Relaxed surfaces of MnAl2Si (P4/nmm)

Miller indices refer to the conventional cell with roughly a = 3.0 Å, c = 11.8 Å. A slab's termination, or an adsorbate's site, needn't be the most stable one. Unless it was free, the lattice is the bulk crystal's, which may come from another functional.

A (001) slab (4 Al, 2 Mn and 2 Si atoms), relaxed in r2SCAN:
8
Lattice="2.9451 0 0 0 2.9451 0 0 0 24.5896" pbc="T T F"
Al 0.736 0.736 7.208
Al 2.209 2.209 9.066
Mn 0.736 0.736 10.512
Si 2.209 2.209 11.598
Si 0.736 0.736 12.992
Mn 2.209 2.209 14.077
Al 0.736 0.736 15.524
Al 2.209 2.209 17.381
